Relaxed surfaces of Y3GaN2 (P63/mmc)

Miller indices refer to the conventional cell with roughly a = 3.5 Å, c = 20.6 Å. A slab's termination, or an adsorbate's site, needn't be the most stable one. Unless it was free, the lattice is the bulk crystal's, which may come from another functional.

A (10-10) slab (6 Ga, 12 N and 18 Y atoms), relaxed in RPBE with the first 20 atoms held:
36
Lattice="3.5206 0 0 0 20.8441 0 0 0 27.4956" pbc="T T F"
Y 0 2.764 11.715
Y 0 7.658 11.715
N 0 11.889 11.715
N 0 19.377 11.715
N 1.76 1.467 12.732
N 1.76 8.955 12.732
Y 1.76 13.186 12.732
Y 1.76 18.08 12.732
Y 0 0 13.748
Ga 0 5.211 13.748
Y 0 10.422 13.748
Ga 0 15.633 13.748
Y 1.76 2.764 14.764
Y 1.76 7.658 14.764
N 1.76 11.889 14.764
N 1.76 19.377 14.764
N 0 1.467 15.78
N 0 8.955 15.78
Y 0 13.186 15.78
Y 0 18.08 15.78
Y 1.76 2.667 8.783
Ga 0 5.211 8.795
Y 1.76 7.755 8.783
N 0 1.455 9.745
N 0 8.968 9.745
Y 1.76 10.44 10.814
Y 1.76 20.826 10.814
Ga 1.76 5.211 10.927
Ga 1.76 15.633 16.569
Y 1.76 0.018 16.682
Y 1.76 10.404 16.682
N 0 11.877 17.751
N 0 19.39 17.751
Y 1.76 13.089 18.713
Ga 0 15.633 18.701
Y 1.76 18.178 18.713

A (10-10) slab (6 Ga, 12 N and 18 Y atoms), relaxed in RPBE with the first 20 atoms held:
36
Lattice="3.5206 0 0 0 20.8441 0 0 0 27.4956" pbc="T T F"
Y 1.76 2.667 7.533
Ga 0 5.211 7.545
Y 1.76 7.755 7.533
N 0 1.455 8.495
N 0 8.968 8.495
Y 1.76 10.44 9.564
Y 1.76 20.826 9.564
Ga 1.76 5.211 9.677
Y 0 2.764 10.465
Y 0 7.658 10.465
N 0 11.889 10.465
N 0 19.377 10.465
N 1.76 1.467 11.482
N 1.76 8.955 11.482
Y 1.76 13.186 11.482
Y 1.76 18.08 11.482
Y 0 0 12.498
Ga 0 5.211 12.498
Y 0 10.422 12.498
Ga 0 15.633 12.498
N 1.76 11.914 13.515
N 1.76 19.352 13.515
Y 1.76 2.705 13.576
Y 1.76 7.717 13.576
N 0 1.375 14.45
N 0 9.047 14.45
Y 0 13.287 14.533
Y 0 17.979 14.533
Y 1.76 10.512 15.412
Y 1.76 20.754 15.412
Ga 1.76 15.633 15.61
N 0 11.92 16.482
N 0 19.346 16.482
Y 1.76 13.113 17.508
Y 1.76 18.153 17.508
Ga 0 15.633 17.796

A (10-10) slab with O added as an adsorbate (12 Ga, 24 N, 1 O and 36 Y atoms), relaxed in RPBE with the first 40 atoms held:
73
Lattice="7.0412 0 0 0 20.8441 0 0 0 27.4956" pbc="T T F"
Y 1.76 2.667 7.533
Y 5.281 2.667 7.533
Ga 0 5.211 7.545
Ga 3.521 5.211 7.545
Y 1.76 7.755 7.533
Y 5.281 7.755 7.533
N 0 1.455 8.495
N 3.521 1.455 8.495
N 0 8.968 8.495
N 3.521 8.968 8.495
Y 1.76 10.44 9.564
Y 5.281 10.44 9.564
Y 1.76 20.826 9.564
Y 5.281 20.826 9.564
Ga 1.76 5.211 9.677
Ga 5.281 5.211 9.677
Y 0 2.764 10.465
Y 3.521 2.764 10.465
Y 0 7.658 10.465
Y 3.521 7.658 10.465
N 0 11.889 10.465
N 3.521 11.889 10.465
N 0 19.377 10.465
N 3.521 19.377 10.465
N 1.76 1.467 11.482
N 5.281 1.467 11.482
N 1.76 8.955 11.482
N 5.281 8.955 11.482
Y 1.76 13.186 11.482
Y 5.281 13.186 11.482
Y 1.76 18.08 11.482
Y 5.281 18.08 11.482
Y 0 0 12.498
Y 3.521 0 12.498
Ga 0 5.211 12.498
Ga 3.521 5.211 12.498
Y 0 10.422 12.498
Y 3.521 10.422 12.498
Ga 0 15.633 12.498
Ga 3.521 15.633 12.498
N 1.771 11.933 13.528
N 5.27 11.933 13.528
N 1.769 19.341 13.527
N 5.272 19.341 13.527
Y 1.76 2.702 13.579
Y 5.281 2.702 13.579
Y 1.759 7.721 13.585
Y 5.282 7.721 13.585
N 0 9.036 14.435
N 3.521 9.044 14.435
N 0 1.371 14.451
N 3.521 1.367 14.453
Y 0 13.258 14.477
Y 0 18.009 14.503
Y 3.521 13.343 14.611
Y 3.521 17.921 14.571
Y 1.774 10.533 15.435
Y 5.267 10.533 15.435
Y 1.768 20.752 15.413
Y 5.273 20.752 15.413
Ga 1.514 15.634 15.755
Ga 5.527 15.634 15.755
N 0 11.923 16.419
N 3.521 11.861 16.453
N 0 19.323 16.493
N 3.521 19.364 16.504
Y 1.763 18.169 17.508
Y 5.278 18.169 17.508
Y 1.674 13.144 17.576
Y 5.367 13.144 17.576
Ga 3.521 15.656 17.667
Ga 0 15.814 18.405
O 0 13.876 18.807

A (10-10) slab with O added as an adsorbate (12 Ga, 24 N, 1 O and 36 Y atoms), relaxed in RPBE with the first 40 atoms held:
73
Lattice="7.0412 0 0 0 20.8441 0 0 0 27.4956" pbc="T T F"
Y 1.76 2.667 7.533
Y 5.281 2.667 7.533
Ga 0 5.211 7.545
Ga 3.521 5.211 7.545
Y 1.76 7.755 7.533
Y 5.281 7.755 7.533
N 0 1.455 8.495
N 3.521 1.455 8.495
N 0 8.968 8.495
N 3.521 8.968 8.495
Y 1.76 10.44 9.564
Y 5.281 10.44 9.564
Y 1.76 20.826 9.564
Y 5.281 20.826 9.564
Ga 1.76 5.211 9.677
Ga 5.281 5.211 9.677
Y 0 2.764 10.465
Y 3.521 2.764 10.465
Y 0 7.658 10.465
Y 3.521 7.658 10.465
N 0 11.889 10.465
N 3.521 11.889 10.465
N 0 19.377 10.465
N 3.521 19.377 10.465
N 1.76 1.467 11.482
N 5.281 1.467 11.482
N 1.76 8.955 11.482
N 5.281 8.955 11.482
Y 1.76 13.186 11.482
Y 5.281 13.186 11.482
Y 1.76 18.08 11.482
Y 5.281 18.08 11.482
Y 0 0 12.498
Y 3.521 0 12.498
Ga 0 5.211 12.498
Ga 3.521 5.211 12.498
Y 0 10.422 12.498
Y 3.521 10.422 12.498
Ga 0 15.633 12.498
Ga 3.521 15.633 12.498
N 5.278 11.848 13.514
N 1.76 11.872 13.505
N 1.772 19.379 13.521
N 5.27 19.401 13.521
Y 1.759 2.728 13.567
Y 5.281 2.732 13.56
Y 1.76 7.71 13.573
Y 5.28 7.694 13.557
N 0.002 1.434 14.417
N 3.518 1.434 14.41
N 3.525 9.021 14.457
N 7.035 9.024 14.457
Y 0.001 13.197 14.501
Y 3.508 13.199 14.508
Ga 5.244 15.628 14.468
Y 0.005 18.065 14.513
Y 3.522 18.094 14.611
Ga 1.782 15.645 15.224
Y 5.28 10.433 15.402
Y 1.755 10.476 15.442
Y 5.269 20.822 15.441
Y 1.766 20.806 15.465
N 7.029 19.441 16.341
N 0 11.883 16.508
N 3.505 11.89 16.505
N 3.53 19.528 16.457
Ga 6.597 15.615 16.787
Ga 3.799 15.667 17.144
Y 1.75 13.217 17.379
Y 5.25 12.963 17.511
Y 1.627 18.127 17.602
Y 5.498 18.356 17.759
O 0.118 18.282 19.005

A (10-10) slab (12 Ga, 24 N and 36 Y atoms), relaxed in RPBE with the first 40 atoms held:
72
Lattice="7.0412 0 0 0 20.8441 0 0 0 27.4956" pbc="T T F"
Y 1.76 2.667 7.533
Y 5.281 2.667 7.533
Ga 0 5.211 7.545
Ga 3.521 5.211 7.545
Y 1.76 7.755 7.533
Y 5.281 7.755 7.533
N 0 1.455 8.495
N 3.521 1.455 8.495
N 0 8.968 8.495
N 3.521 8.968 8.495
Y 1.76 10.44 9.564
Y 5.281 10.44 9.564
Y 1.76 20.826 9.564
Y 5.281 20.826 9.564
Ga 1.76 5.211 9.677
Ga 5.281 5.211 9.677
Y 0 2.764 10.465
Y 3.521 2.764 10.465
Y 0 7.658 10.465
Y 3.521 7.658 10.465
N 0 11.889 10.465
N 3.521 11.889 10.465
N 0 19.377 10.465
N 3.521 19.377 10.465
N 1.76 1.467 11.482
N 5.281 1.467 11.482
N 1.76 8.955 11.482
N 5.281 8.955 11.482
Y 1.76 13.186 11.482
Y 5.281 13.186 11.482
Y 1.76 18.08 11.482
Y 5.281 18.08 11.482
Y 0 0 12.498
Y 3.521 0 12.498
Ga 0 5.211 12.498
Ga 3.521 5.211 12.498
Y 0 10.422 12.498
Y 3.521 10.422 12.498
Ga 0 15.633 12.498
Ga 3.521 15.633 12.498
N 1.76 11.92 13.519
N 5.281 11.92 13.519
N 1.76 19.346 13.519
N 5.281 19.346 13.519
Y 1.76 2.703 13.579
Y 5.281 2.703 13.579
Y 1.76 7.72 13.579
Y 5.281 7.72 13.579
N 0 1.37 14.45
N 3.521 1.37 14.45
N 0 9.052 14.45
N 3.521 9.052 14.45
Y 0 13.298 14.541
Y 3.521 13.293 14.539
Y 0 17.969 14.54
Y 3.521 17.973 14.539
Y 1.76 10.517 15.415
Y 5.281 10.517 15.415
Y 1.76 20.75 15.415
Y 5.281 20.75 15.415
Ga 1.77 15.633 15.672
Ga 5.271 15.633 15.672
N 0 11.926 16.483
N 3.521 11.925 16.483
N 0 19.34 16.483
N 3.521 19.342 16.482
Y 1.761 13.114 17.521
Y 5.28 13.114 17.521
Y 1.761 18.152 17.52
Y 5.281 18.152 17.52
Ga 0 15.633 17.859
Ga 3.521 15.633 17.876
